Relaxed structures: I4/mmm Ba2PbO4(001) on P41212 SiO2(001)

5 cells of Ba2PbO4(001) on 4 of SiO2(001), with [120] along [100]; the film is strained by +2.8% and +2.8% in the plane and −1.6% along its normal. The learned potential PET-MAD placed the film on the substrate, for up to three pairs of terminations. DFT then relaxed up to 6 Å on each side of the interface, with the rest of the substrate held and the rest of the film rigid, and the same atoms of each slab alone.

The interface (30 Ba, 148 O, 15 Pb and 44 Si atoms), relaxed in r2SCAN+rVV10:
237
Lattice="9.9073 0 0 0 9.9073 0 0 0 50.4" pbc="T T F"
O 4.165 1.311 6.813
O 9.119 1.311 6.813
O 4.165 6.264 6.813
O 9.119 6.264 6.813
Si 0.475 0.944 7.558
Si 5.429 0.944 7.558
Si 0.475 5.897 7.558
Si 5.429 5.897 7.558
O 1.103 4.433 7.725
O 6.056 4.433 7.725
O 1.103 9.386 7.725
O 6.056 9.386 7.725
O 1.343 1.916 8.494
O 6.297 1.916 8.494
O 1.343 6.87 8.494
O 6.297 6.87 8.494
Si 1.529 3.457 8.944
Si 6.483 3.457 8.944
Si 1.529 8.41 8.944
Si 6.483 8.41 8.944
O 3.064 3.669 9.381
O 8.017 3.669 9.381
O 3.064 8.622 9.381
O 8.017 8.622 9.381
O 0.587 3.775 10.223
O 5.54 3.775 10.223
O 0.587 8.728 10.223
O 5.54 8.728 10.223
Si 4 3.99 10.656
Si 8.954 3.99 10.656
Si 4 8.944 10.656
Si 8.954 8.944 10.656
O 3.791 0.576 11.094
O 8.744 0.576 11.094
O 3.791 5.53 11.094
O 8.744 5.53 11.094
O 3.651 3.046 11.914
O 8.605 3.046 11.914
O 3.651 7.999 11.914
O 8.605 7.999 11.914
Si 3.441 1.513 12.364
Si 8.395 1.513 12.364
Si 3.441 6.466 12.364
Si 8.395 6.466 12.364
O 1.908 1.303 12.814
O 6.862 1.303 12.814
O 1.908 6.256 12.814
O 6.862 6.256 12.814
O 4.385 1.174 13.628
O 9.338 1.174 13.628
O 4.385 6.128 13.628
O 9.338 6.128 13.628
Si 0.964 0.964 14.078
Si 5.918 0.964 14.078
Si 0.964 5.918 14.078
Si 5.918 5.918 14.078
O 1.174 4.385 14.527
O 6.128 4.385 14.527
O 1.174 9.338 14.527
O 6.128 9.338 14.527
O 1.303 1.908 15.341
O 6.256 1.908 15.341
O 1.303 6.862 15.341
O 6.256 6.862 15.341
Si 1.513 3.441 15.791
Si 6.466 3.441 15.791
Si 1.513 8.395 15.791
Si 6.466 8.395 15.791
O 3.046 3.651 16.241
O 7.999 3.651 16.241
O 3.046 8.605 16.241
O 7.999 8.605 16.241
O 0.569 3.779 17.055
O 5.523 3.779 17.055
O 0.569 8.733 17.055
O 5.523 8.733 17.055
Si 3.989 3.989 17.505
Si 8.943 3.989 17.505
Si 3.989 8.943 17.505
Si 8.943 8.943 17.505
O 3.779 0.569 17.955
O 8.733 0.569 17.955
O 3.779 5.523 17.955
O 8.733 5.523 17.955
O 3.651 3.046 18.769
O 8.605 3.046 18.769
O 3.651 7.999 18.769
O 8.605 7.999 18.769
Si 3.441 1.513 19.219
Si 8.395 1.513 19.219
Si 3.441 6.466 19.219
Si 8.395 6.466 19.219
O 1.88 6.14 19.495
O 6.867 1.452 19.703
O 6.867 6.116 19.653
O 1.931 1.374 19.785
O 9.357 1.012 20.43
O 4.418 1.258 20.498
O 4.355 6.184 20.497
O 9.346 6.193 20.49
Si 0.983 5.86 20.798
Si 5.884 5.913 20.928
Si 0.96 0.946 21.01
Si 5.949 1.123 20.992
O 1.011 4.321 21.283
O 6.225 9.475 21.325
O 1.47 9.394 21.502
O 5.877 4.432 21.559
O 1.597 6.774 21.954
O 6.361 6.925 22.067
O 0.914 1.935 22.314
O 6.358 2.053 22.277
Si 6.753 8.439 22.425
Si 1.934 8.236 22.54
O 8.376 8.511 22.538
Si 1.111 3.506 22.669
Si 6.121 3.549 22.89
O 3.454 8.221 23.043
O 2.534 3.686 23.337
O 7.386 4.238 23.69
O 0.017 4.014 23.784
O 0.929 8.302 23.817
O 6.001 8.722 23.828
Si 9.213 8.149 23.891
O 4.976 3.519 24.029
O 4.02 0.618 24.183
O 8.908 6.532 24.156
Si 4.38 8.995 24.181
Si 8.698 4.927 24.403
Si 3.486 4.074 24.581
O 3.668 5.604 24.909
O 8.791 9.183 25.004
O 4.287 8.363 25.692
Ba 9.415 1.673 25.808
O 3.081 3.301 25.978
O 8.567 4.697 25.987
Ba 2.034 7.037 26.186
Ba 6.94 8.617 26.394
O 6.747 1.608 26.466
Ba 5.859 4.413 26.495
O 1.261 9.748 26.539
Ba 3.73 0.873 26.616
O 6.647 6.545 28.099
O 9.624 7.482 28.067
O 3.758 5.672 28.171
Pb 8.772 5.565 28.295
O 8.775 0.692 28.436
Pb 2.774 3.693 28.398
O 0.857 4.644 28.363
Pb 6.804 1.657 28.496
O 4.757 2.772 28.482
Pb 0.816 9.578 28.488
O 7.715 3.743 28.615
Pb 4.732 7.535 28.636
O 5.692 9.498 28.6
O 1.87 1.727 28.746
O 2.854 8.505 28.735
Ba 9.742 2.73 30.202
Ba 3.854 0.773 30.288
Ba 5.729 4.64 30.308
Ba 1.681 6.516 30.267
Ba 7.819 8.441 30.251
O 8.824 5.775 30.482
O 0.63 9.325 30.528
O 6.68 1.686 30.554
O 2.837 3.917 30.555
O 5.088 7.278 30.663
O 3.796 0.657 32.804
O 9.74 2.639 32.804
O 5.777 4.62 32.804
O 1.814 6.601 32.804
O 7.758 8.583 32.804
Ba 6.768 1.646 33.077
Ba 2.805 3.627 33.077
Ba 8.75 5.609 33.077
Ba 4.787 7.59 33.077
Ba 0.824 9.572 33.077
Pb 3.795 0.654 34.94
O 8.749 0.654 34.938
O 1.816 1.645 34.939
O 4.786 2.635 34.938
Pb 9.74 2.636 34.94
O 7.76 3.627 34.939
O 0.823 4.617 34.938
Pb 5.777 4.617 34.94
O 3.797 5.608 34.939
Pb 1.814 6.599 34.94
O 6.767 6.598 34.938
O 9.741 7.59 34.939
O 2.804 8.579 34.938
Pb 7.758 8.58 34.94
O 5.778 9.571 34.939
Ba 6.769 1.646 36.801
Ba 2.806 3.628 36.801
Ba 8.75 5.609 36.801
Ba 4.787 7.591 36.801
Ba 0.825 9.572 36.801
O 3.793 0.657 37.075
O 9.738 2.638 37.075
O 5.774 4.62 37.075
O 1.812 6.601 37.075
O 7.756 8.582 37.075
O 6.766 1.643 39.32
O 2.803 3.625 39.32
O 8.747 5.606 39.32
O 4.784 7.588 39.32
O 0.821 9.569 39.32
Ba 3.789 0.661 39.58
Ba 9.734 2.642 39.58
Ba 5.771 4.624 39.58
Ba 1.808 6.605 39.58
Ba 7.752 8.587 39.58
Pb 6.766 1.648 41.45
Pb 2.803 3.63 41.45
Pb 8.747 5.611 41.45
Pb 4.784 7.593 41.45
Pb 0.821 9.574 41.45
O 8.746 0.658 41.458
O 1.807 1.651 41.458
O 4.783 2.639 41.458
O 7.751 3.633 41.458
O 0.82 4.621 41.458
O 3.788 5.614 41.458
O 6.765 6.602 41.458
O 9.733 7.596 41.458
O 2.802 8.584 41.458
O 5.77 9.577 41.458
Ba 3.8 0.661 43.288
Ba 9.744 2.643 43.288
Ba 5.781 4.624 43.288
Ba 1.818 6.606 43.288
Ba 7.763 8.587 43.288
O 6.757 1.648 43.552
O 2.794 3.63 43.552
O 8.738 5.611 43.552
O 4.775 7.593 43.552
O 0.812 9.574 43.552

The strained slab of I4/mmm Ba2PbO4(001) alone (30 Ba, 60 O and 15 Pb atoms), relaxed in r2SCAN+rVV10:
105
Lattice="9.9073 0 0 0 9.9073 0 0 0 30.24" pbc="T T F"
O 8.593 5.15 6.495
O 4.563 7.933 6.532
O 6.605 1.746 6.565
O 2.664 3.277 6.584
O 1.251 9.62 6.579
Ba 1.985 6.937 6.74
Ba 3.761 0.736 6.811
Ba 9.883 2.763 6.773
Ba 5.971 4.437 6.779
Ba 7.56 8.729 6.799
O 9.696 7.614 8.269
O 8.772 0.701 8.379
O 3.808 5.616 8.366
O 6.762 6.646 8.38
Pb 8.748 5.633 8.542
Pb 2.806 3.651 8.642
O 0.795 4.596 8.636
Pb 4.776 7.596 8.606
Pb 0.82 9.598 8.639
Pb 6.777 1.668 8.662
O 5.806 9.573 8.662
O 4.783 2.646 8.767
O 7.689 3.662 8.828
O 2.775 8.532 8.894
O 1.824 1.643 8.952
Ba 3.877 0.636 10.481
Ba 9.667 2.612 10.48
Ba 5.699 4.727 10.479
Ba 1.728 6.541 10.48
Ba 7.788 8.559 10.492
O 8.78 5.834 10.683
O 4.925 7.442 10.727
O 0.516 9.452 10.736
O 6.893 1.491 10.77
O 2.878 3.918 10.755
O 3.784 0.662 12.99
O 9.729 2.644 12.99
O 5.766 4.625 12.99
O 1.803 6.607 12.99
O 7.747 8.588 12.99
Ba 6.757 1.651 13.262
Ba 2.794 3.632 13.262
Ba 8.738 5.614 13.262
Ba 4.775 7.595 13.262
Ba 0.812 9.577 13.262
Pb 3.784 0.659 15.125
O 8.737 0.659 15.124
O 1.804 1.65 15.124
O 4.774 2.64 15.124
Pb 9.728 2.641 15.125
O 7.748 3.632 15.124
O 0.811 4.622 15.124
Pb 5.765 4.622 15.125
O 3.785 5.613 15.124
Pb 1.802 6.604 15.125
O 6.756 6.603 15.124
O 9.73 7.595 15.124
O 2.793 8.585 15.124
Pb 7.747 8.585 15.125
O 5.767 9.576 15.124
Ba 6.757 1.651 16.986
Ba 2.794 3.633 16.986
Ba 8.739 5.614 16.986
Ba 4.776 7.596 16.986
Ba 0.813 9.577 16.986
O 3.782 0.662 17.261
O 9.726 2.643 17.261
O 5.763 4.625 17.261
O 1.8 6.606 17.261
O 7.745 8.588 17.261
O 6.754 1.649 19.506
O 2.791 3.63 19.506
O 8.736 5.611 19.506
O 4.773 7.593 19.506
O 0.81 9.574 19.506
Ba 3.778 0.666 19.765
Ba 9.722 2.647 19.765
Ba 5.759 4.629 19.765
Ba 1.796 6.61 19.765
Ba 7.741 8.592 19.765
O 8.735 0.663 21.643
O 1.795 1.657 21.644
Pb 6.754 1.653 21.636
O 4.772 2.644 21.643
Pb 2.791 3.635 21.636
O 7.74 3.638 21.644
O 0.809 4.626 21.643
O 3.777 5.619 21.644
Pb 8.736 5.616 21.636
O 6.753 6.607 21.643
Pb 4.773 7.598 21.636
O 9.721 7.601 21.644
O 2.79 8.589 21.643
Pb 0.81 9.579 21.636
O 5.758 9.582 21.644
Ba 3.788 0.666 23.473
Ba 9.733 2.648 23.473
Ba 5.77 4.629 23.473
Ba 1.807 6.611 23.473
Ba 7.751 8.592 23.473
O 6.745 1.653 23.738
O 2.782 3.635 23.738
O 8.727 5.616 23.738
O 4.764 7.598 23.738
O 0.801 9.579 23.738

The interface (30 Ba, 148 O, 15 Pb and 44 Si atoms), relaxed in r2SCAN+rVV10:
237
Lattice="9.9073 0 0 0 9.9073 0 0 0 50.4" pbc="T T F"
O 3.043 1.301 6.539
O 7.996 1.301 6.539
O 3.043 6.255 6.539
O 7.996 6.255 6.539
Si 1.907 0.943 7.465
Si 6.86 0.943 7.465
Si 1.907 5.896 7.465
Si 6.86 5.896 7.465
O 1.261 4.457 7.765
O 6.215 4.457 7.765
O 1.261 9.41 7.765
O 6.215 9.41 7.765
O 1.221 1.936 8.537
O 6.175 1.936 8.537
O 1.221 6.889 8.537
O 6.175 6.889 8.537
Si 1.504 3.454 9.012
Si 6.458 3.454 9.012
Si 1.504 8.407 9.012
Si 6.458 8.407 9.012
O 3.039 3.633 9.484
O 7.993 3.633 9.484
O 3.039 8.587 9.484
O 7.993 8.587 9.484
O 0.56 3.786 10.272
O 5.514 3.786 10.272
O 0.56 8.74 10.272
O 5.514 8.74 10.272
Si 3.986 3.989 10.74
Si 8.94 3.989 10.74
Si 3.986 8.943 10.74
Si 8.94 8.943 10.74
O 3.769 0.571 11.183
O 8.722 0.571 11.183
O 3.769 5.525 11.183
O 8.722 5.525 11.183
O 3.651 3.046 12.004
O 8.605 3.046 12.004
O 3.651 7.999 12.004
O 8.605 7.999 12.004
Si 3.441 1.513 12.454
Si 8.395 1.513 12.454
Si 3.441 6.466 12.454
Si 8.395 6.466 12.454
O 1.908 1.303 12.904
O 6.862 1.303 12.904
O 1.908 6.256 12.904
O 6.862 6.256 12.904
O 4.385 1.174 13.718
O 9.338 1.174 13.718
O 4.385 6.128 13.718
O 9.338 6.128 13.718
Si 0.964 0.964 14.168
Si 5.918 0.964 14.168
Si 0.964 5.918 14.168
Si 5.918 5.918 14.168
O 1.174 4.385 14.618
O 6.128 4.385 14.618
O 1.174 9.338 14.618
O 6.128 9.338 14.618
O 1.303 1.908 15.432
O 6.256 1.908 15.432
O 1.303 6.862 15.432
O 6.256 6.862 15.432
Si 1.513 3.441 15.881
Si 6.466 3.441 15.881
Si 1.513 8.395 15.881
Si 6.466 8.395 15.881
O 3.046 3.651 16.331
O 7.999 3.651 16.331
O 3.046 8.605 16.331
O 7.999 8.605 16.331
O 0.569 3.779 17.145
O 5.523 3.779 17.145
O 0.569 8.733 17.145
O 5.523 8.733 17.145
Si 3.989 3.989 17.595
Si 8.943 3.989 17.595
Si 3.989 8.943 17.595
Si 8.943 8.943 17.595
O 3.779 0.569 18.045
O 8.733 0.569 18.045
O 3.779 5.523 18.045
O 8.733 5.523 18.045
O 3.651 3.046 18.859
O 8.605 3.046 18.859
O 3.651 7.999 18.859
O 8.605 7.999 18.859
Si 3.441 1.513 19.309
Si 8.395 1.513 19.309
Si 3.441 6.466 19.309
Si 8.395 6.466 19.309
O 6.816 6.357 19.613
O 1.866 6.459 19.681
O 6.899 1.179 19.817
O 1.952 1.259 19.911
O 9.364 1.084 20.559
O 4.416 1.245 20.559
O 4.383 6.08 20.568
O 9.292 6.058 20.563
Si 5.969 5.932 20.916
Si 0.948 6.04 20.934
Si 5.907 0.943 21.088
Si 0.949 0.959 21.138
O 6.373 4.388 21.194
O 1.423 4.528 21.221
O 5.838 9.354 21.682
O 1.29 9.545 21.982
O 1.038 2.233 22.24
O 6.369 6.859 22.163
O 1.117 6.958 22.221
O 6.35 1.972 22.252
Si 6.812 3.506 22.479
Si 1.896 3.694 22.491
O 3.476 3.694 22.637
O 8.433 3.574 22.664
Si 6.249 8.315 22.874
Si 1.259 8.315 23.084
Si 9.647 2.878 23.486
O 7.559 8.953 23.535
O 5.976 4.105 23.726
O 0.944 3.988 23.788
O 2.636 8.1 23.897
Si 4.359 4.113 24.007
O 5.147 8.145 24.059
O 3.948 5.696 24.225
O 0.129 8.546 24.186
O 9.303 1.739 24.443
Si 3.87 7.29 24.636
O 8.188 6.742 24.835
Si 8.463 8.289 24.757
O 3.963 3.063 25.098
O 3.705 7.432 26.206
O 8.373 9.08 26.17
Ba 4.672 0.708 26.36
Ba 7.131 5.476 26.647
O 1.911 0.93 26.775
O 6.407 2.797 26.795
Ba 1.066 8.074 26.848
Ba 8.906 1.766 26.912
Ba 2.404 3.846 26.874
O 9.698 4.46 26.873
O 6.011 7.628 28.431
O 4.81 4.881 28.469
O 1.992 5.979 28.527
O 8.899 6.892 28.521
O 3.935 1.959 28.587
Pb 3.989 6.872 28.648
O 6.905 0.743 28.733
Pb 7.864 8.75 28.696
Pb 1.986 0.907 28.832
Pb 5.925 2.918 28.78
O 3.029 8.788 28.752
O 9.848 9.739 28.818
Pb 9.822 4.857 28.88
O 0.964 2.862 29.1
O 7.874 3.896 29.267
Ba 4.934 9.798 30.54
Ba 8.844 1.732 30.598
Ba 3.027 3.974 30.582
Ba 6.833 5.994 30.599
Ba 1.021 7.814 30.581
O 4.085 6.761 30.822
O 2.078 0.702 30.894
O 5.66 2.781 30.851
O 0.206 5.224 30.893
O 7.751 8.664 30.859
O 8.9 1.884 33.109
O 2.955 3.865 33.109
O 6.918 5.847 33.109
O 0.974 7.828 33.109
O 4.937 9.81 33.109
Ba 1.965 0.895 33.381
Ba 5.928 2.877 33.381
Ba 9.891 4.858 33.381
Ba 3.947 6.84 33.381
Ba 7.91 8.821 33.381
O 6.92 0.896 35.243
O 3.946 1.887 35.243
Pb 8.9 1.887 35.244
O 0.975 2.877 35.243
Pb 2.955 3.868 35.244
O 7.909 3.869 35.243
O 4.938 4.859 35.243
Pb 6.918 5.85 35.244
O 1.964 5.85 35.243
O 8.901 6.84 35.243
Pb 0.974 7.831 35.244
O 5.927 7.832 35.243
O 2.957 8.822 35.243
Pb 4.937 9.813 35.244
O 9.89 9.813 35.243
Ba 1.966 0.895 37.105
Ba 5.929 2.876 37.105
Ba 9.892 4.858 37.105
Ba 3.947 6.839 37.105
Ba 7.91 8.821 37.105
O 8.897 1.884 37.38
O 2.953 3.866 37.38
O 6.916 5.847 37.38
O 0.972 7.829 37.38
O 4.934 9.81 37.38
O 1.963 0.898 39.625
O 5.926 2.879 39.625
O 9.889 4.861 39.625
O 3.944 6.842 39.625
O 7.907 8.823 39.625
Ba 8.894 1.88 39.884
Ba 2.949 3.861 39.884
Ba 6.912 5.843 39.884
Ba 0.968 7.825 39.884
Ba 4.931 9.806 39.884
Pb 1.963 0.893 41.755
O 6.911 0.89 41.763
O 3.943 1.883 41.762
O 0.967 2.871 41.763
Pb 5.926 2.874 41.755
O 7.906 3.865 41.762
O 4.93 4.853 41.763
Pb 9.889 4.856 41.755
O 1.962 5.846 41.762
Pb 3.944 6.837 41.755
O 8.893 6.834 41.763
O 5.925 7.828 41.762
O 2.948 8.816 41.763
Pb 7.907 8.819 41.755
O 9.888 9.809 41.762
Ba 8.904 1.88 43.593
Ba 2.96 3.861 43.593
Ba 6.923 5.843 43.593
Ba 0.978 7.824 43.593
Ba 4.941 9.806 43.593
O 1.954 0.893 43.857
O 5.917 2.874 43.857
O 9.88 4.856 43.857
O 3.935 6.837 43.857
O 7.898 8.819 43.857
